Relaxed structures: P42/mnm SnO2(110) on Cmcm BaZnOS(110)

2 cells of SnO2(110) on 1 of BaZnOS(110), with [001] along [001]; the film is strained by −0.1% and −4.9% in the plane and +2.0% along its normal. The learned potential PET-MAD placed the film on the substrate, for up to three pairs of terminations. DFT then relaxed up to 6 Å on each side of the interface, with the rest of the substrate held and the rest of the film rigid, and the same atoms of each slab alone.

The interface (10 Ba, 58 O, 10 S, 24 Sn and 10 Zn atoms), relaxed in r2SCAN+rVV10:
112
Lattice="6.0943 0 0 0 6.7132 0 0 0 51.84" pbc="T T F"
S 1.523 3.465 6.621
Ba 4.57 2.953 7.201
Ba 1.523 0.067 7.865
S 4.569 6.024 7.954
Zn 1.523 3.237 8.883
O 3.061 2.078 9.365
O 6.072 2.082 9.366
Zn 4.569 0.824 9.689
S 1.524 5.017 10.44
Ba 4.571 3.988 10.814
Ba 1.522 1.367 11.592
S 4.569 0.287 11.942
Zn 1.524 4.467 12.706
O 0 3.259 13.076
O 3.047 3.259 13.076
Zn 4.571 2.05 13.447
S 1.524 6.209 14.229
Ba 4.571 5.146 14.555
Ba 1.524 2.523 15.358
S 4.571 1.46 15.684
Zn 1.524 5.619 16.466
O 0 4.41 16.836
O 3.047 4.41 16.836
Zn 4.571 3.202 17.206
S 1.524 0.647 17.988
Ba 4.571 6.297 18.314
Ba 1.524 3.675 19.117
S 4.571 2.611 19.443
Zn 1.523 6.708 20.289
O 3.096 5.616 20.505
O 6.049 5.611 20.509
Zn 4.57 4.395 20.855
Ba 4.569 0.716 22.009
S 1.521 1.585 22.043
S 4.564 3.661 22.963
Ba 1.517 4.364 23.447
Zn 1.519 1.017 24.303
Zn 4.564 5.311 24.359
O 0.065 6.357 24.689
O 2.97 6.356 24.69
O 0.134 2.609 25.371
O 2.899 2.609 25.371
O 4.564 4.788 26.404
Sn 4.564 2.692 26.547
O 1.516 4.809 26.603
Sn 0.007 6.146 26.748
Sn 3.026 6.146 26.749
O 1.517 0.736 26.937
O 4.564 0.701 26.923
Sn 1.516 2.788 26.861
O 3.125 2.855 28.068
O 6.002 2.855 28.069
O 3.05 5.949 28.793
O 6.077 5.95 28.792
O 4.564 1.349 30.116
O 1.516 1.36 30.052
Sn 3.05 2.687 30.127
Sn 6.077 2.687 30.127
Sn 1.516 6.027 30.138
Sn 4.563 6.026 30.147
O 1.516 3.991 30.16
O 4.564 4.001 30.244
O 3.04 6.037 31.477
O 6.087 6.037 31.477
O 3.04 2.678 32.206
O 6.087 2.678 32.206
O 1.517 0.637 33.556
O 4.564 0.637 33.556
Sn 1.516 2.679 33.555
Sn 4.563 2.679 33.555
O 1.517 4.721 33.553
O 4.564 4.721 33.553
Sn 3.04 6.036 33.555
Sn 6.088 6.036 33.555
O 3.04 2.681 34.904
O 6.087 2.681 34.904
O 3.04 6.035 35.634
O 6.087 6.035 35.634
O 1.517 1.365 36.981
O 4.564 1.365 36.981
Sn 3.04 2.679 36.983
Sn 6.088 2.679 36.983
O 1.517 3.993 36.984
O 4.564 3.993 36.984
Sn 1.516 6.036 36.983
Sn 4.563 6.036 36.983
O 3.04 6.037 38.333
O 6.087 6.037 38.333
O 3.04 2.678 39.062
O 6.087 2.678 39.062
O 1.517 0.647 40.417
O 4.564 0.647 40.417
Sn 1.516 2.677 40.358
Sn 4.563 2.677 40.358
O 1.516 4.706 40.402
O 4.564 4.706 40.402
Sn 3.04 6.032 40.463
Sn 6.087 6.032 40.463
O 3.04 2.684 41.715
O 6.087 2.684 41.715
O 3.041 6.018 42.529
O 6.088 6.018 42.529
Sn 3.04 2.669 43.71
Sn 6.087 2.669 43.71
O 1.518 1.408 43.99
O 4.565 1.408 43.99
O 1.517 3.926 44.02
O 4.564 3.926 44.02
Sn 1.516 6.025 44.004
Sn 4.564 6.025 44.004
O 3.04 6.036 45.224
O 6.087 6.036 45.224

The strained slab of P42/mnm SnO2(110) alone (48 O and 24 Sn atoms), relaxed in r2SCAN+rVV10:
72
Lattice="6.0943 0 0 0 6.7132 0 0 0 33.6" pbc="T T F"
O 3.038 2.667 6.843
O 6.085 2.667 6.843
O 1.515 0.571 8.082
O 4.562 0.571 8.082
Sn 1.514 2.668 8.062
Sn 4.562 2.668 8.062
O 1.515 4.765 8.079
O 4.562 4.765 8.079
Sn 3.038 6.024 8.359
Sn 6.085 6.024 8.359
O 3.038 2.67 9.543
O 6.085 2.67 9.543
O 3.038 6.024 10.351
O 6.085 6.024 10.351
Sn 3.039 2.669 11.6
Sn 6.086 2.669 11.6
O 1.516 1.34 11.664
O 4.563 1.34 11.664
O 1.516 3.998 11.666
O 4.563 3.998 11.666
Sn 1.515 6.026 11.709
Sn 4.562 6.026 11.709
O 3.038 6.028 13.007
O 6.086 6.028 13.007
O 3.039 2.669 13.736
O 6.086 2.669 13.736
O 1.516 0.627 15.087
O 4.563 0.627 15.087
Sn 1.515 2.67 15.086
Sn 4.562 2.67 15.086
O 1.515 4.712 15.084
O 4.562 4.712 15.084
Sn 3.039 6.026 15.086
Sn 6.086 6.026 15.086
O 3.038 2.671 16.435
O 6.086 2.671 16.435
O 3.039 6.025 17.164
O 6.086 6.025 17.164
O 1.515 1.355 18.512
O 4.562 1.355 18.512
Sn 3.039 2.669 18.514
Sn 6.086 2.669 18.514
O 1.516 3.984 18.515
O 4.563 3.984 18.515
Sn 1.515 6.026 18.514
Sn 4.562 6.026 18.514
O 3.038 6.028 19.863
O 6.086 6.028 19.863
O 3.039 2.669 20.592
O 6.086 2.669 20.592
O 1.515 0.638 21.948
O 4.562 0.638 21.948
Sn 1.515 2.667 21.889
Sn 4.562 2.667 21.889
O 1.515 4.696 21.933
O 4.562 4.696 21.933
Sn 3.038 6.022 21.994
Sn 6.085 6.022 21.994
O 3.038 2.674 23.245
O 6.085 2.674 23.245
O 3.04 6.009 24.06
O 6.087 6.009 24.06
Sn 3.039 2.66 25.241
Sn 6.086 2.66 25.241
O 1.516 1.398 25.521
O 4.563 1.398 25.521
Sn 1.515 6.015 25.534
Sn 4.562 6.015 25.534
O 1.516 3.916 25.551
O 4.563 3.916 25.551
O 3.038 6.026 26.755
O 6.085 6.026 26.755

The interface (10 Ba, 58 O, 10 S, 24 Sn and 10 Zn atoms), relaxed in r2SCAN+rVV10:
112
Lattice="6.0943 0 0 0 6.7132 0 0 0 51.84" pbc="T T F"
Zn 1.523 2.069 6.53
O 3.07 1.114 6.892
O 6.076 1.108 6.895
Zn 4.57 0.054 7.13
S 1.522 4.039 7.621
Ba 4.571 2.984 8.047
Ba 1.523 0.135 8.901
S 4.567 5.845 9.22
Zn 1.524 3.32 9.88
O 3.054 2.145 10.316
O 6.088 2.144 10.317
Zn 4.57 0.936 10.677
S 1.524 5.057 11.474
Ba 4.571 3.994 11.8
Ba 1.524 1.372 12.603
S 4.571 0.308 12.929
Zn 1.524 4.467 13.711
O 0 3.259 14.081
O 3.047 3.259 14.081
Zn 4.571 2.05 14.451
S 1.524 6.209 15.234
Ba 4.571 5.146 15.559
Ba 1.524 2.523 16.363
S 4.571 1.46 16.688
Zn 1.524 5.619 17.471
O 0 4.41 17.841
O 3.047 4.41 17.841
Zn 4.571 3.202 18.211
S 1.533 0.647 18.977
Ba 4.583 6.311 19.331
Ba 1.539 3.673 20.132
S 4.591 2.644 20.471
Zn 1.552 0.179 21.228
O 0.031 5.588 21.642
O 3.076 5.595 21.621
Zn 4.593 4.405 21.977
S 1.574 1.84 22.767
Ba 4.637 0.84 23.188
Ba 1.58 4.977 23.709
S 4.614 3.78 24.374
O 0.138 0.002 25.409
O 3.256 0.011 25.415
O 1.71 2.203 26.492
O 1.696 4.736 26.548
Sn 1.701 0.153 26.683
Sn 3.281 3.464 26.743
Sn 4.752 0.041 26.782
O 4.765 2.096 26.838
Sn 0.158 3.442 26.844
O 4.772 4.759 27.16
O 0.236 0.139 28.11
O 3.179 0.125 28.106
O 3.192 3.369 28.82
O 0.232 3.357 28.858
Sn 0.195 0.061 30.176
Sn 3.232 0.056 30.172
O 1.716 1.373 30.244
O 4.758 1.376 30.186
Sn 1.72 3.404 30.218
Sn 4.754 3.41 30.165
O 1.712 5.441 30.173
O 4.763 5.447 30.15
O 0.19 3.414 31.524
O 3.238 3.414 31.524
O 0.191 0.055 32.253
O 3.238 0.055 32.253
Sn 1.714 0.056 33.603
Sn 4.761 0.056 33.603
O 1.714 2.098 33.6
O 4.762 2.098 33.6
Sn 0.191 3.412 33.603
Sn 3.238 3.412 33.603
O 1.715 4.727 33.604
O 4.762 4.727 33.604
O 0.19 0.057 34.952
O 3.238 0.057 34.952
O 0.191 3.412 35.681
O 3.238 3.412 35.681
Sn 0.191 0.056 37.031
Sn 3.238 0.056 37.031
O 1.715 1.37 37.032
O 4.762 1.37 37.032
Sn 1.714 3.413 37.031
Sn 4.761 3.413 37.031
O 1.714 5.455 37.029
O 4.762 5.455 37.029
O 0.19 3.414 38.38
O 3.238 3.414 38.38
O 0.191 0.055 39.109
O 3.238 0.055 39.109
Sn 1.714 0.054 40.406
Sn 4.761 0.054 40.406
O 1.714 2.083 40.45
O 4.761 2.083 40.45
Sn 0.19 3.408 40.511
Sn 3.237 3.408 40.511
O 1.714 4.737 40.464
O 4.762 4.737 40.464
O 0.19 0.06 41.762
O 3.237 0.06 41.762
O 0.192 3.395 42.577
O 3.239 3.395 42.577
Sn 0.191 0.046 43.758
Sn 3.238 0.046 43.758
O 1.715 5.498 44.038
O 4.763 5.498 44.038
O 1.715 1.303 44.067
O 4.762 1.303 44.067
Sn 1.714 3.402 44.051
Sn 4.761 3.402 44.051
O 0.19 3.413 45.272
O 3.237 3.413 45.272

The interface (10 Ba, 58 O, 10 S, 24 Sn and 10 Zn atoms), relaxed in r2SCAN+rVV10:
112
Lattice="6.0943 0 0 0 6.7132 0 0 0 51.84" pbc="T T F"
Ba 1.526 0.262 6.555
S 4.569 5.927 6.572
Zn 1.525 3.242 7.889
O 0.084 2.05 7.968
O 2.96 2.047 7.962
Zn 4.571 0.891 8.08
S 1.524 5.123 9.034
Ba 4.571 4.001 9.162
Ba 1.522 1.305 10.307
S 4.568 0.315 10.448
Zn 1.524 4.447 11.284
O 0 3.259 11.622
O 3.047 3.259 11.622
Zn 4.571 2.05 11.992
S 1.524 6.209 12.775
Ba 4.571 5.146 13.1
Ba 1.524 2.523 13.904
S 4.571 1.46 14.229
Zn 1.524 5.619 15.012
O 0 4.41 15.382
O 3.047 4.41 15.382
Zn 4.571 3.202 15.752
S 1.524 0.647 16.534
Ba 4.571 6.297 16.86
Ba 1.524 3.675 17.663
S 4.571 2.611 17.989
Zn 1.524 0.057 18.771
O 0.006 5.537 19.117
O 3.042 5.537 19.117
Zn 4.571 4.356 19.5
S 1.524 1.786 20.335
Ba 4.572 0.724 20.47
Ba 1.525 4.828 21.47
S 4.572 3.758 21.77
O 3.158 0.009 22.659
O 5.987 0.009 22.658
Zn 1.525 1.012 22.679
Zn 4.573 5.5 23.247
Ba 4.573 1.699 23.97
S 1.526 2.893 24.084
O 4.574 5.915 25.318
O 1.527 6.087 25.42
Sn 1.527 2.64 26.511
O 3.162 1.402 26.577
O 5.987 1.402 26.577
Sn 0.013 6.023 26.676
Sn 3.042 6.023 26.676
O 3.058 3.967 26.805
O 6.091 3.967 26.806
Sn 4.574 2.738 27.103
O 4.575 6.047 28.072
O 1.527 6.087 28.109
O 1.528 2.564 28.807
O 4.575 2.528 28.999
O 0.004 0.565 30.249
O 3.052 0.565 30.25
Sn 0.04 2.598 30.244
Sn 3.016 2.598 30.244
O -0.001 4.636 30.163
O 3.056 4.636 30.163
Sn 1.528 5.964 30.165
Sn 4.575 5.97 30.182
O 1.528 2.608 31.561
O 4.575 2.608 31.561
O 1.528 5.962 32.29
O 4.575 5.962 32.29
O 0.004 1.292 33.638
O 3.052 1.292 33.638
Sn 1.528 2.606 33.64
Sn 4.575 2.606 33.64
O 0.005 3.92 33.641
O 3.052 3.92 33.641
Sn 0.004 5.963 33.64
Sn 3.051 5.963 33.64
O 1.528 5.964 34.989
O 4.575 5.964 34.989
O 1.528 2.605 35.718
O 4.575 2.605 35.718
O 0.005 0.564 37.069
O 3.052 0.564 37.069
Sn 0.004 2.606 37.068
Sn 3.051 2.606 37.068
O 0.004 4.648 37.066
O 3.052 4.648 37.066
Sn 1.528 5.963 37.068
Sn 4.575 5.963 37.068
O 1.528 2.608 38.417
O 4.575 2.608 38.417
O 1.528 5.962 39.146
O 4.575 5.962 39.146
Sn 0.004 5.96 40.443
Sn 3.051 5.96 40.443
O 0.004 1.276 40.487
O 3.051 1.276 40.487
Sn 1.527 2.602 40.548
Sn 4.575 2.602 40.548
O 0.004 3.931 40.502
O 3.051 3.931 40.502
O 1.527 5.967 41.799
O 4.574 5.967 41.799
O 1.529 2.589 42.614
O 4.576 2.589 42.614
Sn 1.528 5.953 43.795
Sn 4.575 5.953 43.795
O 0.005 0.496 44.105
O 3.052 0.496 44.105
Sn 0.004 2.595 44.088
Sn 3.051 2.595 44.088
O 0.005 4.691 44.075
O 3.052 4.691 44.075
O 1.527 2.606 45.309
O 4.575 2.606 45.309
